Relaxed point defects in Sc3Ni6Si2 (Im-3m)

Each is one defect in a periodic cell, named by the atoms that it adds and removes. Nearby atoms may have rearranged, and its site needn't be the most stable one. Unless it was free, the lattice is the bulk crystal's, which may come from another functional.

One Sc vacancy (Ni48Sc23Si16), relaxed in PBEsol:
87
Lattice="-8.3778 -8.3778 0 -8.3778 0 8.3778 16.7556 16.7556 -16.7556" pbc="T T T"
Sc 12.563 12.564 -14.941
Si 14.668 14.668 -14.668
Ni 8.384 11.167 -13.967
Ni 6.997 9.762 -12.566
Sc 10.196 12.567 -12.567
Sc 12.563 14.941 -12.564
Ni 2.815 8.378 -11.174
Ni 5.563 8.378 -11.184
Ni 8.371 11.181 -11.181
Ni 8.384 13.967 -11.167
Sc 8.364 8.378 -10.748
Si 2.136 6.25 -10.505
Si 6.249 6.284 -10.471
Si 6.249 10.471 -10.471
Si 10.467 10.479 -10.479
Sc 4.185 4.192 -10.192
Ni 6.997 12.566 -9.762
Ni 1.375 4.192 -9.748
Ni 4.16 7.019 -9.737
Ni 4.16 9.737 -9.737
Ni 2.815 5.581 -8.378
Ni 5.563 5.571 -8.378
Sc 0.016 6.019 -8.378
Sc 5.989 8.378 -8.378
Sc 8.364 10.748 -8.378
Ni 2.815 11.174 -8.378
Ni 5.563 11.184 -8.378
Ni -1.381 4.188 -6.994
Ni 1.375 4.192 -7.008
Ni 4.16 7.019 -7.019
Ni 4.16 9.737 -7.019
Sc 4.185 4.192 -6.564
Si 2.089 2.101 -6.277
Si 2.136 6.25 -6.25
Si 6.249 6.284 -6.284
Si 2.136 10.505 -6.25
Si 6.249 10.471 -6.284
Sc -0.013 0 -6.007
Sc 0.016 8.378 -6.019
Ni -0.007 2.803 -5.575
Ni 0.007 5.589 -5.589
Ni 2.815 8.378 -5.581
Ni 5.563 8.378 -5.571
Ni -1.381 1.384 -4.19
Sc -1.814 4.189 -4.189
Sc 1.818 4.189 -4.189
Sc 4.185 6.564 -4.192
Ni -1.381 6.994 -4.188
Ni 1.375 7.008 -4.192
Ni 1.375 9.748 -4.192
Sc 4.185 10.192 -4.192
Ni -5.581 0 -2.795
Ni -2.809 0 -2.809
Ni 0.007 2.789 -2.789
Ni -0.007 5.575 -2.803
Si -2.087 -2.087 -2.087
Si -2.087 2.087 -2.087
Si 2.089 6.277 -2.101
Sc -4.192 -4.192 -1.814
Ni -7.003 -4.192 -1.37
Ni -4.191 -1.388 -1.388
Ni -4.191 1.388 -1.388
Ni -1.381 4.19 -1.384
Sc -8.362 -6.019 0
Ni -5.581 -2.795 0
Ni -2.809 -2.809 0
Sc -6.004 0 0
Sc -2.39 0 0
Ni -5.581 2.795 0
Ni -2.809 2.809 0
Sc -0.013 6.007 0
Ni -9.758 -4.188 1.384
Ni -7.003 -4.192 1.37
Ni -4.191 -1.388 1.388
Ni -4.191 1.388 1.388
Si -6.289 -2.101 2.101
Si -2.087 2.087 2.087
Ni -8.384 -2.803 2.803
Ni -5.581 0 2.795
Ni -2.809 0 2.809
Sc -10.192 -4.189 4.189
Ni -9.758 -1.384 4.188
Ni -7.003 -1.37 4.192
Ni -7.003 1.37 4.192
Sc -4.192 1.814 4.192
Sc -8.362 0 6.019
Si -14.62 -6.25 6.25

One Ni vacancy (Ni47Sc24Si16), relaxed in PBEsol:
87
Lattice="-8.3778 -8.3778 0 -8.3778 0 8.3778 16.7556 16.7556 -16.7556" pbc="T T T"
Sc 12.548 12.56 -14.932
Si 10.43 10.48 -14.653
Si 14.654 14.658 -14.654
Sc 8.378 8.381 -14.381
Ni 5.581 8.385 -13.944
Ni 7.033 9.754 -12.579
Ni 9.723 9.754 -12.579
Sc 10.095 12.503 -12.631
Sc 12.558 14.927 -12.571
Ni 2.813 8.382 -11.184
Ni 5.566 8.374 -11.18
Ni 8.378 11.166 -11.108
Sc 8.378 8.381 -10.74
Si 6.277 6.278 -10.478
Si 6.28 10.468 -10.479
Si 10.455 14.669 -10.465
Sc 4.18 4.185 -10.206
Ni 1.396 4.192 -9.76
Ni 4.181 6.991 -9.765
Ni 4.189 9.765 -9.756
Ni 6.981 12.57 -9.76
Sc 0 2.377 -8.355
Ni 2.813 5.572 -8.374
Ni 5.566 5.576 -8.382
Sc 0 6.007 -8.377
Sc 2.355 8.388 -8.367
Sc 6.002 8.379 -8.376
Ni 5.567 11.188 -8.376
Ni 1.386 4.191 -6.994
Ni 4.189 6.999 -6.99
Ni 4.183 9.759 -6.997
Ni 6.992 12.569 -6.994
Si 2.101 6.281 -6.276
Si 6.274 10.478 -6.277
Sc 0 0.023 -6.001
Ni 0 2.81 -5.568
Ni 0 5.567 -5.571
Ni 2.797 8.385 -5.566
Ni 5.567 8.38 -5.568
Sc -4.18 -1.828 -4.193
Ni -1.396 -1.382 -4.186
Ni -1.386 1.384 -4.187
Sc -1.82 4.187 -4.191
Sc 1.82 4.187 -4.191
Ni -1.375 7.001 -4.187
Ni 1.375 7.001 -4.187
Sc 4.171 10.202 -4.196
Ni -5.566 -0.004 -2.802
Ni -2.813 0.004 -2.806
Ni 0 2.807 -2.811
Ni 0 5.574 -2.804
Sc 0 0.001 -2.37
Si -6.276 -6.276 -2.097
Si -2.101 2.102 -2.097
Si 2.101 6.278 -2.1
Si 2.097 10.468 -2.101
Ni -4.181 -1.387 -1.387
Ni -4.189 1.387 -1.379
Ni -1.375 4.191 -1.377
Ni 1.375 4.191 -1.377
Sc -8.378 -6.003 0.003
Ni -5.581 -5.566 0.007
Ni -5.566 -2.802 -0.004
Ni -2.813 -2.806 0.004
Sc -8.378 -2.362 0.004
Sc -6.002 0.001 0.001
Sc -2.355 0.011 0.011
Ni -5.567 2.81 0.002
Ni -2.797 2.812 0.007
Ni -9.723 -4.201 1.376
Ni -7.033 -4.201 1.376
Ni -4.189 -1.379 1.387
Ni -4.183 1.381 1.381
Sc -4.171 4.182 1.824
Si -10.43 -6.276 2.102
Si -6.28 -2.101 2.09
Si -6.274 2.1 2.1
Si -2.097 6.277 2.09
Ni -8.378 -2.73 2.788
Ni -5.567 0.002 2.81
Sc -10.095 -4.253 4.125
Sc -12.548 -6.554 4.182
Ni -6.981 -1.382 4.192
Ni -6.992 1.384 4.191
Ni -8.378 -2.829 5.549
Si -10.455 -2.087 6.291
Sc -12.558 -4.193 6.55

One Si vacancy (Ni48Sc24Si15), relaxed in PBEsol:
87
Lattice="-8.3778 -8.3778 0 -8.3778 0 8.3778 16.7556 16.7556 -16.7556" pbc="T T T"
Ni 11.179 11.179 -16.718
Sc 12.556 12.556 -14.96
Si 14.661 14.661 -14.661
Sc 8.388 8.388 -14.362
Ni 8.415 11.179 -13.955
Ni 7.005 7.005 -12.566
Ni 6.998 9.75 -12.568
Ni 9.766 9.766 -12.604
Sc 10.173 12.556 -12.577
Sc 12.563 14.929 -12.57
Ni 5.577 8.373 -11.179
Ni 8.379 11.195 -11.187
Sc 8.4 8.4 -10.765
Si 6.265 6.265 -10.491
Si 6.283 10.472 -10.472
Si 10.464 10.464 -10.486
Si 10.472 14.661 -10.472
Sc 4.185 4.185 -10.205
Ni 1.387 4.188 -9.764
Ni 4.189 7.005 -9.751
Ni 4.188 9.75 -9.757
Ni 6.99 12.571 -9.766
Sc 0.001 2.372 -8.377
Ni 2.811 2.811 -8.38
Ni 2.802 5.575 -8.377
Ni 5.577 5.577 -8.382
Sc 0.003 6.016 -8.374
Sc 2.393 8.388 -8.367
Sc 5.99 8.4 -8.356
Ni 5.568 11.195 -8.377
Ni -1.386 4.188 -6.991
Ni 1.378 4.191 -7
Ni 4.188 6.998 -7.006
Ni 4.151 9.766 -6.99
Sc 4.188 4.188 -6.561
Si 2.094 2.094 -6.283
Si 2.103 6.297 -6.275
Si 6.283 6.283 -6.283
Si 6.27 10.464 -6.291
Sc 0.001 0.001 -6.006
Ni -2.81 0.001 -5.561
Ni -0.002 2.811 -5.567
Ni 0.001 5.575 -5.576
Ni 2.801 8.415 -5.577
Ni -1.388 -1.388 -4.184
Ni -1.386 1.387 -4.189
Ni 1.378 1.378 -4.187
Sc -1.827 4.185 -4.192
Sc 1.817 4.188 -4.19
Sc 4.167 6.576 -4.211
Ni 1.372 6.998 -4.19
Sc 4.179 10.173 -4.199
Ni -5.561 0.001 -2.81
Ni -2.816 -0.001 -2.816
Ni 0.001 2.802 -2.803
Ni -0.005 5.577 -2.801
Sc 0.003 0.003 -2.362
Si -6.275 -6.275 -2.081
Si -2.076 -2.076 -2.076
Si -2.094 2.094 -2.094
Si 2.094 6.283 -2.094
Sc -4.211 -4.211 -1.801
Ni -4.184 -1.388 -1.388
Ni -4.189 1.387 -1.386
Ni -1.373 4.189 -1.373
Ni 1.372 4.188 -1.379
Sc -8.367 -5.985 0.01
Ni -5.561 -2.81 0.001
Ni -2.816 -2.816 -0.001
Sc -8.356 -2.388 0.022
Sc -6.006 0.001 0.001
Sc -2.362 0.003 0.003
Ni -2.803 2.802 0.001
Ni -6.99 -4.226 1.388
Ni -4.189 -1.386 1.387
Ni -4.187 1.378 1.378
Ni -1.379 4.188 1.372
Si -10.459 -6.275 2.103
Si -6.291 -2.108 2.086
Ni -8.377 -2.81 2.817
Ni -5.567 -0.002 2.811
Ni -2.803 0.001 2.802
Sc -10.179 -4.211 4.167
Ni -6.991 -1.386 4.188
Sc -4.19 1.817 4.188
Ni -8.378 -2.816 5.562
Ni -5.576 0.001 5.575
